Relaxed surfaces of SrPd8Cu4 (I4/mmm)

Miller indices refer to the conventional cell with roughly a = 8.9 Å, c = 5.0 Å. A slab's termination, or an adsorbate's site, needn't be the most stable one. Unless it was free, the lattice is the bulk crystal's, which may come from another functional.

A (100) slab (12 Cu, 24 Pd and 3 Sr atoms), relaxed in r2SCAN with the first 13 atoms held:
39
Lattice="4.9659 0 0 0 8.9367 0 0 0 27.4762" pbc="T T F"
Pd 2.483 1.329 12.168
Pd 0 2.481 12.168
Sr 2.483 4.468 12.168
Pd 0 6.456 12.168
Pd 2.483 7.608 12.168
Pd 0 0 13.497
Pd 0 4.468 14.156
Cu 1.241 2.234 14.403
Cu 3.724 2.234 14.403
Cu 1.241 6.703 14.403
Cu 3.724 6.703 14.403
Pd 2.483 0 14.649
Pd 2.483 4.468 15.308
Sr 0 0 7.609
Pd 2.483 1.996 7.711
Pd 2.483 6.941 7.711
Pd 0 3.135 7.903
Pd 0 5.802 7.903
Pd 2.483 4.468 8.877
Pd 2.483 0 9.612
Cu 1.258 2.226 9.958
Cu 3.708 2.226 9.958
Cu 1.258 6.711 9.958
Cu 3.708 6.711 9.958
Pd 0 4.468 10.282
Pd 0 0 10.829
Sr 0 0 16.59
Pd 0 3.144 16.597
Pd 0 5.793 16.597
Pd 2.483 1.989 16.65
Pd 2.483 6.948 16.65
Pd 2.483 4.468 18.028
Pd 2.483 0 18.669
Cu 1.22 2.234 18.853
Cu 3.746 2.234 18.853
Cu 1.22 6.703 18.853
Cu 3.746 6.703 18.853
Pd 0 4.468 19.031
Pd 0 0 19.529

A (100) slab (24 Cu, 48 Pd and 6 Sr atoms), relaxed in r2SCAN with the first 28 atoms held:
78
Lattice="4.9659 0 0 0 17.8734 0 0 0 28.8051" pbc="T T F"
Pd 2.483 4.468 12.168
Pd 2.483 13.405 12.168
Pd 2.483 0 12.827
Pd 2.483 8.937 12.827
Cu 1.241 2.234 13.074
Cu 3.724 2.234 13.074
Cu 1.241 6.703 13.074
Cu 3.724 6.703 13.074
Cu 1.241 11.171 13.074
Cu 3.724 11.171 13.074
Cu 1.241 15.639 13.074
Cu 3.724 15.639 13.074
Pd 0 4.468 13.321
Pd 0 13.405 13.321
Pd 0 0 13.979
Pd 0 8.937 13.979
Pd 2.483 1.329 15.308
Pd 0 2.481 15.308
Sr 2.483 4.468 15.308
Pd 0 6.456 15.308
Pd 2.483 7.608 15.308
Pd 2.483 10.266 15.308
Pd 0 11.418 15.308
Sr 2.483 13.405 15.308
Pd 0 15.392 15.308
Pd 2.483 16.545 15.308
Pd 0 0 16.637
Pd 0 8.937 16.637
Pd 0 0 7.934
Pd 0 4.457 8.436
Pd 0 13.416 8.436
Cu 1.219 2.224 8.623
Cu 3.747 2.224 8.623
Cu 1.219 15.649 8.624
Cu 3.747 15.649 8.624
Cu 1.238 6.659 8.662
Cu 3.728 6.659 8.662
Cu 1.238 11.214 8.663
Cu 3.728 11.214 8.663
Pd 2.483 0 8.793
Pd 2.483 8.936 8.896
Pd 2.483 4.43 9.458
Pd 2.483 13.443 9.458
Sr 0 8.936 10.746
Pd 2.483 1.977 10.829
Pd 2.483 6.938 10.847
Pd 2.483 10.933 10.848
Pd 2.483 15.898 10.831
Sr 0 0.001 10.882
Pd 0 3.14 10.878
Pd 0 5.798 10.875
Pd 0 12.075 10.874
Pd 0 14.734 10.878
Pd 0 4.469 17.213
Pd 0 13.405 17.193
Cu 1.241 2.213 17.535
Cu 3.724 2.213 17.535
Cu 1.242 6.724 17.535
Cu 3.724 6.724 17.535
Cu 1.256 11.162 17.518
Cu 3.709 11.162 17.518
Cu 1.256 15.649 17.518
Cu 3.71 15.649 17.518
Pd 2.483 8.939 17.868
Pd 2.483 17.871 17.866
Pd 2.483 4.468 18.348
Pd 2.483 13.406 18.602
Pd 0 12.069 19.572
Pd 0 14.742 19.571
Pd 0 3.155 19.677
Pd 0 5.781 19.678
Pd 2.483 2.035 19.761
Pd 2.483 6.9 19.761
Pd 2.483 10.931 19.761
Pd 2.483 15.881 19.762
Sr 0 0.025 19.889
Sr 0 8.912 19.888
Pd 2.483 4.468 20.919

A (101) slab (12 Cu, 24 Pd and 3 Sr atoms), relaxed in r2SCAN with the first 13 atoms held:
39
Lattice="6.7895 0 0 0.908 6.7285 0 0 0 27.2171" pbc="T T F"
Pd 5.482 4.792 12.041
Pd 2.066 1.806 12.361
Pd 4.574 0.703 13.006
Cu 6.336 2.571 13.006
Pd 1.308 4.439 13.006
Cu 3.395 5.935 13.006
Pd 3.815 3.335 13.651
Pd 0.4 0.35 13.971
Pd 2.907 0.776 15.176
Cu 5.427 1.777 15.176
Pd 1.158 2.777 15.176
Cu 2.487 5.141 15.176
Sr 5.881 5.141 15.176
Pd 7.535 6.587 7.976
Pd 3.859 3.373 8.357
Pd 6.359 2.419 8.642
Pd 3.247 5.979 8.642
Cu 4.375 0.816 8.732
Cu 1.394 4.227 8.732
Pd 5.723 5.003 9.261
Pd 2.098 1.834 9.504
Cu 3.364 0.005 10.837
Cu 0.454 3.334 10.837
Sr 0.014 0.012 10.889
Pd 4.705 2.354 10.874
Pd 2.962 4.348 10.874
Pd 3.646 3.187 16.401
Pd 0.25 0.218 16.695
Cu 4.515 0.965 17.325
Pd 6.253 2.892 17.331
Cu 1.561 4.345 17.325
Pd 3.702 5.81 17.331
Pd 1.978 1.729 18.089
Pd 6.24 5.454 18.414
Pd 6.122 1.19 19.346
Pd 1.998 5.908 19.346
Cu 3.571 0.262 19.464
Cu 0.737 3.504 19.464
Sr 4.058 3.547 19.586

A (110) slab (8 Cu, 16 Pd and 2 Sr atoms), relaxed in r2SCAN with the first 11 atoms held:
26
Lattice="4.9659 0 0 2.4829 6.3192 0 0 0 26.6332" pbc="T T F"
Pd 2.483 1.405 11.209
Pd 4.966 4.914 11.209
Sr 0 0 12.614
Cu 1.241 3.16 12.614
Cu 3.724 3.16 12.614
Pd 2.483 1.405 14.019
Pd 4.966 4.914 14.019
Pd 4.966 2.22 14.834
Pd 2.483 4.099 14.834
Cu 1.241 0 15.774
Cu 3.724 0 15.774
Pd 4.966 1.465 7.77
Pd 2.483 4.855 7.77
Pd 2.483 2.192 8.545
Pd 4.966 4.128 8.545
Cu 1.241 0 9.434
Cu 3.725 0 9.434
Pd 4.966 2.243 10.409
Pd 2.483 4.077 10.409
Pd 2.483 2.191 16.703
Pd 4.966 4.128 16.703
Pd 4.966 1.388 17.55
Pd 2.483 4.932 17.55
Cu 1.241 3.16 18.803
Cu 3.724 3.16 18.803
Sr 2.483 0 18.914

A (310) slab (32 Cu, 64 Pd and 8 Sr atoms), relaxed in r2SCAN:
104
Lattice="4.9659 0 0 0 28.2604 0 0 0 26.7042" pbc="T T F"
Cu 1.241 22.737 7.779
Cu 3.725 22.737 7.779
Pd 0 24.87 8.187
Pd 2.483 2.603 8.339
Pd 2.483 10.569 8.424
Pd 0 16.583 8.393
Pd 0 3.73 8.488
Pd 2.483 17.706 8.519
Sr 0 19.706 8.93
Pd 0 1.043 8.981
Sr 2.483 5.708 9.016
Cu 1.207 26.929 9.044
Cu 3.758 26.929 9.044
Pd 2.483 15.047 9.098
Cu 1.28 12.666 9.205
Cu 3.686 12.666 9.205
Pd 2.483 24.577 9.151
Pd 0 10.382 9.381
Pd 2.483 21.624 9.639
Pd 0 7.662 9.765
Pd 2.483 0.593 10.061
Pd 0 22.713 10.078
Pd 0 14.626 10.161
Pd 2.483 8.606 10.253
Cu 1.23 2.843 10.57
Cu 3.736 2.843 10.57
Cu 1.251 16.891 10.625
Cu 3.715 16.891 10.625
Pd 0 5.07 10.899
Pd 2.483 19.126 10.891
Pd 0 25.273 10.895
Pd 2.483 11.115 11.109
Pd 2.483 26.382 11.218
Pd 0 12.243 11.419
Pd 2.483 23.601 11.656
Cu 1.243 21.16 11.845
Cu 3.722 21.16 11.845
Sr 0 0.018 11.892
Cu 1.234 7.058 11.941
Cu 3.732 7.058 11.941
Pd 0 9.499 11.878
Pd 2.483 4.674 12.08
Sr 2.483 14.111 12.05
Pd 0 18.776 12.071
Pd 2.483 1.914 12.58
Pd 0 16.001 12.654
Pd 0 23.222 12.798
Pd 0 2.99 12.956
Pd 2.483 9.077 13.007
Pd 2.483 17.099 13.008
Cu 1.244 25.433 13.246
Cu 3.722 25.433 13.246
Cu 1.244 11.305 13.458
Cu 3.722 11.305 13.458
Pd 0 5.488 13.748
Pd 2.483 19.639 13.696
Pd 2.483 27.661 13.697
Pd 0 13.517 13.906
Pd 2.483 6.564 14.125
Pd 0 20.737 14.05
Pd 2.483 3.804 14.624
Pd 0 17.963 14.633
Sr 2.483 22.628 14.654
Cu 1.234 1.42 14.763
Cu 3.732 1.42 14.763
Sr 0 8.46 14.812
Pd 0 27.239 14.826
Cu 1.243 15.578 14.859
Cu 3.722 15.578 14.859
Pd 2.483 13.138 15.048
Pd 0 24.495 15.285
Pd 2.483 10.356 15.486
Pd 2.483 25.623 15.595
Pd 0 3.408 15.805
Pd 0 11.466 15.809
Pd 2.483 17.612 15.813
Cu 1.23 5.635 16.134
Cu 3.736 5.635 16.134
Cu 1.251 19.847 16.08
Cu 3.715 19.847 16.08
Pd 0 22.113 16.543
Pd 2.483 28.132 16.451
Pd 2.483 7.885 16.643
Pd 0 14.025 16.626
Pd 0 0.816 16.94
Pd 2.483 15.115 17.065
Pd 0 26.357 17.323
Cu 1.28 24.073 17.499
Cu 3.686 24.073 17.499
Pd 2.483 12.161 17.553
Pd 2.483 21.692 17.606
Sr 2.483 2.77 17.688
Pd 0 7.435 17.723
Cu 1.207 9.809 17.66
Cu 3.758 9.809 17.66
Sr 0 17.033 17.774
Pd 0 4.748 18.216
Pd 2.483 19.032 18.185
Pd 0 20.155 18.311
Pd 2.483 26.17 18.28
Pd 2.483 5.875 18.365
Pd 0 11.869 18.517
Cu 1.241 14.002 18.925
Cu 3.725 14.002 18.925

A (001) slab (20 Cu, 40 Pd and 5 Sr atoms), relaxed in r2SCAN:
65
Lattice="8.9367 0 0 0 8.9367 0 0 0 27.8147" pbc="T T F"
Cu 2.133 6.823 7.9
Cu 6.804 6.823 7.9
Sr 0 0.164 8.806
Pd 4.468 6.411 8.843
Pd 4.468 2.442 8.906
Pd 2.477 4.461 8.88
Pd 6.46 4.461 8.88
Pd 0 5.904 8.954
Pd 3.155 8.877 9.083
Pd 5.782 8.877 9.083
Pd 0 3.286 9.202
Cu 2.248 2.234 10.137
Cu 6.689 2.234 10.137
Cu 2.276 6.641 10.253
Cu 6.661 6.641 10.253
Sr 4.468 4.434 11.338
Pd 4.468 1.308 11.395
Pd 0 1.939 11.447
Pd 1.34 4.453 11.439
Pd 7.596 4.453 11.439
Pd 0 6.959 11.427
Pd 4.468 7.572 11.442
Pd 1.953 8.927 11.437
Pd 6.983 8.927 11.437
Cu 2.243 2.222 12.656
Cu 6.694 2.222 12.656
Cu 2.231 6.689 12.683
Cu 6.705 6.689 12.683
Pd 4.468 2.474 13.907
Pd 0 3.127 13.907
Pd 2.51 4.449 13.907
Pd 6.427 4.449 13.907
Pd 0 5.775 13.907
Pd 4.468 6.419 13.907
Sr 0 8.909 13.907
Pd 3.145 8.928 13.907
Pd 5.792 8.928 13.907
Cu 2.231 6.689 15.131
Cu 6.705 6.689 15.131
Cu 2.243 2.222 15.159
Cu 6.694 2.222 15.159
Pd 4.468 1.308 16.42
Pd 0 1.939 16.368
Pd 1.34 4.453 16.375
Pd 7.596 4.453 16.375
Pd 0 6.959 16.387
Pd 4.468 7.572 16.372
Pd 1.953 8.927 16.377
Pd 6.983 8.927 16.377
Sr 4.468 4.434 16.477
Cu 2.276 6.641 17.562
Cu 6.661 6.641 17.562
Cu 2.248 2.234 17.678
Cu 6.689 2.234 17.678
Pd 0 3.286 18.613
Pd 3.155 8.877 18.732
Pd 5.782 8.877 18.732
Pd 4.468 2.442 18.909
Pd 2.477 4.461 18.934
Pd 6.46 4.461 18.934
Pd 0 5.904 18.861
Sr 0 0.164 19.008
Pd 4.468 6.411 18.972
Cu 2.133 6.823 19.914
Cu 6.804 6.823 19.914

A (111) slab (24 Cu, 48 Pd and 6 Sr atoms), relaxed in r2SCAN with the first 29 atoms held:
78
Lattice="10.2237 0 0 -2.412 9.9351 0 0 0 26.533" pbc="T T F"
Sr 2.7 5.916 11.024
Pd 5.067 1.23 11.605
Pd 7.812 4.721 11.605
Pd 0.531 1.37 11.892
Pd 6.606 9.096 11.892
Cu 0.144 3.906 12
Cu 5.256 3.906 12
Cu -1.062 8.874 12
Cu 4.05 8.874 12
Pd -0.243 6.442 12.108
Pd 1.494 8.652 12.108
Pd 2.7 3.092 12.396
Pd 5.444 6.582 12.396
Sr 7.812 1.897 12.976
Pd 2.7 0.701 13.557
Pd 7.767 7.146 13.557
Pd 1.494 5.076 13.844
Pd 3.231 7.286 13.844
Cu -1.062 4.854 13.952
Cu 4.05 4.854 13.952
Cu -2.268 9.822 13.952
Cu 2.844 9.822 13.952
Pd 4.869 2.423 14.06
Pd 6.606 4.632 14.06
Pd 0.332 2.563 14.348
Pd 5.4 9.008 14.348
Sr 0.288 7.812 14.928
Pd 2.655 3.127 15.509
Pd 5.4 6.617 15.509
Pd -0.009 3.072 7.878
Pd 4.824 9.219 7.878
Pd -1.158 7.102 7.993
Pd 0.637 9.385 7.993
Cu 2.508 1.954 8.144
Cu 7.663 2.013 8.103
Cu 6.504 7.037 8.144
Pd 2.253 4.547 8.245
Pd 3.925 6.673 8.245
Cu 1.406 6.933 8.263
Pd 5.149 1.214 8.588
Pd 7.847 4.645 8.588
Sr -2.408 9.932 8.841
Pd -0.032 5.231 9.682
Pd 2.721 8.732 9.682
Pd 3.922 3.199 9.9
Pd 5.629 5.369 9.9
Cu 0.098 7.961 10.044
Cu 1.371 2.966 10.077
Cu 6.462 2.958 10.059
Cu 5.253 7.904 10.077
Pd 7.321 0.544 10.203
Pd 9.011 2.692 10.203
Pd 2.738 0.655 10.428
Pd 7.821 7.12 10.428
Pd 6.612 1.098 15.757
Pd 8.305 3.251 15.757
Cu 4.033 0.829 15.888
Cu 9.155 0.84 15.893
Cu 2.884 5.771 15.906
Cu 7.958 5.821 15.888
Pd 1.486 0.619 16.037
Pd 7.561 8.345 16.037
Pd 0.27 4.997 16.266
Pd 3.019 8.494 16.266
Sr 5.388 3.802 17.096
Pd 0.235 2.577 17.409
Pd 5.363 9.099 17.409
Cu 1.58 6.797 17.699
Pd -0.949 7.052 17.749
Pd 0.735 9.193 17.749
Cu 2.874 1.84 17.823
Cu 6.702 6.709 17.823
Cu 7.945 1.792 17.863
Pd 2.353 4.34 17.953
Pd 4.149 6.625 17.953
Pd 5.409 0.727 18.083
Pd 8.382 4.508 18.083
Sr -2.181 9.754 18.787

A (321) slab (20 Cu, 40 Pd and 5 Sr atoms), relaxed in r2SCAN with the first 19 atoms held:
65
Lattice="6.7895 0 0 2.2494 13.1698 0 0 0 26.4885" pbc="T T F"
Pd 6.281 6.864 11.397
Pd 2.066 1.777 11.686
Cu 5.427 4.557 12.135
Cu 6.552 11.142 12.135
Pd 1.999 7.337 12.585
Pd 4.574 2.251 12.874
Pd 2.907 4.408 13.125
Pd 1.85 10.017 13.122
Sr 0 0 13.244
Cu 3.395 0 13.244
Cu 4.519 6.585 13.244
Pd 7.189 3.153 13.367
Pd 6.132 8.762 13.364
Pd 4.465 10.919 13.615
Pd 7.04 5.833 13.904
Cu 2.487 2.028 14.353
Cu 3.611 8.612 14.353
Pd 6.973 11.392 14.802
Pd 2.758 6.306 15.091
Cu 3.417 2.922 7.888
Pd 8.035 12.381 8.363
Pd 3.615 7.38 8.524
Pd 5.505 1.867 8.689
Sr 5.921 5.062 8.679
Cu 2.561 5.012 8.849
Pd 1.812 9.531 8.777
Cu 3.662 11.536 8.824
Pd 2.962 0.554 8.937
Pd 6.155 8.231 8.993
Pd 1.299 2.792 9.146
Pd 6.157 10.949 9.52
Cu 0.509 0.498 9.931
Cu 1.526 7.077 9.883
Pd 3.858 3.273 10.386
Pd 8.688 11.37 10.753
Pd 4.72 0.349 10.911
Pd 3.671 5.978 10.888
Cu 6.342 2.531 11.01
Sr 4.043 9.115 11.013
Cu 7.436 9.11 11.047
Pd 1.147 4.697 11.106
Pd 4.465 12.253 11.172
Pd 4.59 0.924 15.311
Sr 4.994 4.062 15.45
Pd 7.893 8.473 15.368
Cu 1.597 4.054 15.464
Cu 2.701 10.609 15.487
Pd 5.361 7.218 15.584
Pd 4.332 12.828 15.559
Pd 0.386 1.802 15.759
Pd 5.22 9.894 16.14
Cu 8.573 12.634 16.529
Cu 7.481 6.083 16.589
Pd 2.921 2.244 17.034
Pd 7.701 10.366 17.345
Pd 2.81 4.961 17.531
Pd 6.103 12.565 17.485
Cu 6.53 8.153 17.596
Cu 5.431 1.47 17.691
Pd 7.143 3.629 17.767
Sr 3.134 8.122 17.784
Pd 3.586 11.276 17.763
Pd 5.396 5.86 17.967
Pd 1.067 0.738 18.121
Cu 4.64 3.524 18.485

A (112) slab (20 Cu, 40 Pd and 5 Sr atoms), relaxed in r2SCAN with the first 24 atoms held:
65
Lattice="6.7895 0 0 0 12.6384 0 0 0 26.9547" pbc="T T F"
Pd 2.907 2.22 11.51
Pd 2.907 10.418 11.51
Pd 3.666 4.914 11.808
Pd 3.666 7.724 11.808
Cu 1.579 0 12.322
Sr 4.973 0 12.322
Cu 1.579 6.319 12.322
Pd 6.281 4.914 12.836
Pd 6.281 7.724 12.836
Pd 0.25 2.22 13.134
Pd 0.25 10.418 13.134
Cu 4.519 3.16 13.477
Cu 4.519 9.479 13.477
Pd 1.999 4.099 13.821
Pd 1.999 8.539 13.821
Pd 2.758 1.405 14.119
Pd 2.758 11.233 14.119
Cu 0.671 0 14.633
Cu 0.671 6.319 14.633
Sr 4.065 6.319 14.633
Pd 5.373 1.405 15.147
Pd 5.373 11.233 15.147
Pd 6.132 4.099 15.445
Pd 6.132 8.539 15.445
Sr 6.752 0 7.721
Cu 3.152 0 7.818
Pd 1.437 4.879 8.238
Pd 1.437 7.759 8.238
Pd 2.039 2.186 8.629
Pd 2.039 10.452 8.629
Cu 6.37 3.254 8.892
Cu 6.37 9.385 8.892
Pd 3.825 4.019 9.311
Pd 3.825 8.619 9.311
Pd 4.609 1.405 9.379
Pd 4.609 11.234 9.379
Sr 5.877 6.319 9.797
Cu 2.52 6.319 9.993
Cu 2.519 0 10.096
Pd 0.364 1.39 10.518
Pd 0.364 11.248 10.518
Pd 1.16 4.118 10.821
Pd 1.16 8.521 10.821
Cu 5.428 3.14 11.172
Cu 5.428 9.498 11.172
Cu 3.615 3.186 15.777
Cu 3.615 9.453 15.777
Pd 1.1 2.218 16.1
Pd 1.1 10.42 16.1
Pd 1.91 4.97 16.453
Pd 1.91 7.669 16.453
Cu 6.577 0 16.895
Sr 3.073 0 17.033
Cu 6.53 6.319 16.952
Pd 4.443 4.925 17.494
Pd 4.443 7.714 17.494
Pd 5.139 2.217 17.725
Pd 5.139 10.421 17.725
Cu 2.676 3.057 18.044
Cu 2.676 9.581 18.044
Pd 0.195 4.025 18.165
Pd 0.195 8.613 18.165
Pd 0.81 1.426 18.727
Pd 0.81 11.212 18.727
Cu 5.492 0 19.015

A (210) slab (24 Cu, 48 Pd and 6 Sr atoms), relaxed in r2SCAN with the first 30 atoms held:
78
Lattice="4.9659 0 0 0 19.9831 0 0 0 28.6098" pbc="T T F"
Pd 0 1.404 11.886
Pd 0 14.798 12.102
Pd 2.483 11.101 12.475
Sr 2.483 5.995 12.696
Pd 2.483 0.889 12.917
Pd 0 17.175 13.29
Pd 0 10.586 13.506
Pd 0 7.772 13.585
Cu 1.241 2.997 13.695
Cu 3.724 2.997 13.695
Cu 1.241 12.989 13.695
Cu 3.724 12.989 13.695
Pd 2.483 18.206 13.805
Pd 2.483 15.392 13.884
Pd 2.483 8.803 14.1
Pd 0 5.106 14.473
Sr 0 0 14.694
Pd 0 14.877 14.915
Pd 2.483 11.18 15.288
Pd 2.483 4.591 15.504
Pd 2.483 1.778 15.583
Cu 1.241 6.994 15.693
Cu 3.724 6.994 15.693
Cu 1.241 16.986 15.693
Cu 3.724 16.986 15.693
Pd 0 12.211 15.804
Pd 0 9.397 15.883
Pd 0 2.808 16.098
Pd 2.483 19.094 16.472
Sr 2.483 13.988 16.692
Cu 1.242 1.087 7.857
Cu 3.724 1.087 7.857
Pd 2.483 3.129 8.577
Sr 2.483 18.019 8.701
Pd 0 2.697 9.514
Pd 0 9.013 9.481
Pd 0 19.757 9.579
Cu 1.275 5.038 9.71
Cu 3.691 5.038 9.71
Pd 2.483 10.136 9.811
Cu 1.245 15.044 9.821
Cu 3.72 15.044 9.821
Pd 2.483 7.404 9.932
Pd 2.483 0.779 10.152
Pd 0 17.12 10.441
Sr 0 11.959 10.578
Pd 0 6.814 10.942
Pd 2.483 3.182 11.33
Pd 2.483 16.614 11.51
Pd 2.483 13.737 11.567
Cu 1.25 8.978 11.732
Cu 3.716 8.978 11.732
Cu 1.237 18.983 11.7
Cu 3.729 18.983 11.7
Pd 0 4.224 11.812
Pd 2.483 8.835 16.996
Pd 0 5.194 17.262
Pd 0 18.549 17.476
Pd 0 15.739 17.562
Cu 1.239 1.019 17.711
Cu 3.727 1.019 17.711
Cu 1.251 11.006 17.655
Cu 3.715 11.006 17.655
Pd 2.483 6.142 17.792
Pd 2.483 3.378 17.863
Pd 2.483 16.832 18.043
Pd 0 13.181 18.498
Sr 0 7.962 18.779
Pd 0 2.924 18.85
Pd 2.483 19.232 19.209
Pd 2.483 12.61 19.451
Pd 2.483 9.861 19.588
Pd 0 0.121 19.743
Cu 1.28 15.015 19.689
Cu 3.686 15.015 19.689
Pd 0 17.323 19.825
Pd 0 10.937 19.898
Pd 2.483 17.001 20.748

A (100) slab (24 Cu, 48 Pd and 6 Sr atoms), relaxed in r2SCAN:
78
Lattice="4.9659 0 0 0 17.8734 0 0 0 28.8051" pbc="T T F"
Pd 2.483 2.051 7.741
Sr 0 17.864 7.679
Pd 2.483 15.811 7.764
Pd 0 3.156 7.951
Pd 0 14.7 7.984
Pd 2.483 4.455 9.074
Pd 2.483 13.42 9.109
Pd 2.483 17.871 9.62
Pd 2.483 8.944 9.753
Cu 1.274 6.708 9.898
Cu 3.692 6.708 9.898
Cu 1.273 11.176 9.924
Cu 3.693 11.176 9.924
Cu 1.253 2.228 9.989
Cu 3.713 2.228 9.989
Cu 1.252 15.643 10.016
Cu 3.714 15.643 10.016
Pd 0 4.541 10.209
Pd 0 13.338 10.256
Pd 0 8.939 10.732
Pd 0 0.001 10.852
Pd 0 6.483 12.123
Pd 2.483 1.316 12.179
Pd 0 2.481 12.185
Sr 2.483 4.475 12.156
Pd 2.483 7.616 12.184
Pd 2.483 10.271 12.199
Pd 0 11.393 12.154
Sr 2.483 13.403 12.205
Pd 0 15.398 12.216
Pd 2.483 16.551 12.198
Pd 0 8.934 13.434
Pd 0 0.005 13.509
Pd 0 4.471 14.127
Pd 0 13.401 14.15
Cu 1.241 2.234 14.403
Cu 3.724 2.234 14.403
Cu 1.239 6.701 14.368
Cu 3.727 6.701 14.368
Cu 1.241 11.171 14.403
Cu 3.724 11.171 14.403
Cu 1.244 15.641 14.437
Cu 3.722 15.641 14.437
Pd 2.483 8.94 14.655
Pd 2.483 17.87 14.678
Pd 2.483 4.464 15.296
Pd 2.483 13.407 15.371
Pd 2.483 1.987 16.62
Pd 0 3.152 16.626
Pd 0 5.791 16.607
Pd 2.483 6.944 16.589
Sr 0 8.939 16.6
Pd 0 12.071 16.607
Pd 0 14.726 16.621
Sr 0 17.867 16.649
Pd 2.483 10.949 16.651
Pd 2.483 15.859 16.682
Pd 2.483 4.467 17.953
Pd 2.483 13.403 18.073
Pd 2.483 9.004 18.549
Pd 2.483 17.801 18.596
Cu 1.23 2.24 18.816
Cu 3.736 2.24 18.816
Cu 1.231 6.698 18.789
Cu 3.735 6.698 18.789
Cu 1.21 11.166 18.881
Cu 3.756 11.166 18.881
Cu 1.209 15.634 18.907
Cu 3.757 15.634 18.907
Pd 0 13.398 19.052
Pd 0 4.471 19.185
Pd 0 0.014 19.731
Pd 0 8.922 19.696
Pd 2.483 7.642 20.821
Pd 2.483 1.312 20.854
Pd 0 6.53 21.041
Pd 0 2.418 21.064
Sr 2.483 4.477 21.126
